Relaxed crystal structures

AgSi2P3 (Cmc21), relaxed in r2SCAN+rVV10:
{"group": "Cmc2_1", "cell": {"a": 11.295, "b": 6.574, "c": 6.231}, "sites": [["Si", "8b", 0.1656, 0.1615, 0], ["Ag", "4a", 0, 0.325, 0.5086], ["P", "4a", 0, 0.3107, 0.9012], ["P", "8b", 0.1796, 0.1577, 0.3681]]}

SiBrCl (Cmcm), relaxed in r2SCAN+rVV10:
{"group": "Cmcm", "cell": {"a": 13.368, "b": 14.905, "c": 3.967}, "sites": [["Si", "4c", 0, 0.0425, 0.25], ["Si", "4c", 0, 0.4574, 0.25], ["Br", "8g", 0.137, 0.3738, 0.25], ["Cl", "8g", 0.126, 0.1206, 0.25]]}

GeSi2C3 (Cmc21), relaxed in r2SCAN+rVV10:
{"group": "Cmc2_1", "cell": {"a": 9.357, "b": 5.4, "c": 5.128}, "sites": [["Si", "8b", 0.1683, 0.1652, 0], ["Ge", "4a", 0, 0.3302, 0.502], ["C", "4a", 0, 0.3213, 0.8876], ["C", "8b", 0.1727, 0.1607, 0.37]]}

AlSi2C2N (Cmc21), relaxed in r2SCAN+rVV10:
{"group": "Cmc2_1", "cell": {"a": 9.2, "b": 5.354, "c": 5.045}, "sites": [["Si", "8b", 0.1682, 0.1654, 0], ["Al", "4a", 0, 0.333, 0.5066], ["N", "4a", 0, 0.3198, 0.8944], ["C", "8b", 0.1735, 0.1586, 0.3695]]}

Si2BC2P (Cmc21), relaxed in r2SCAN+rVV10:
{"group": "Cmc2_1", "cell": {"a": 9.315, "b": 5.391, "c": 5.135}, "sites": [["Si", "8b", 0.1697, 0.1653, 0], ["P", "4a", 0, 0.3266, 0.485], ["B", "4a", 0, 0.3418, 0.8589], ["C", "8b", 0.1636, 0.1678, 0.3745]]}

GaSiAs (Cmc21), relaxed in r2SCAN+rVV10:
{"group": "Cmc2_1", "cell": {"a": 11.786, "b": 6.807, "c": 6.483}, "sites": [["Ga", "8b", 0.1608, 0.1732, 0], ["Si", "4a", 0, 0.3391, 0.4985], ["Si", "4a", 0, 0.3434, 0.8624], ["As", "8b", 0.1631, 0.1698, 0.3802]]}
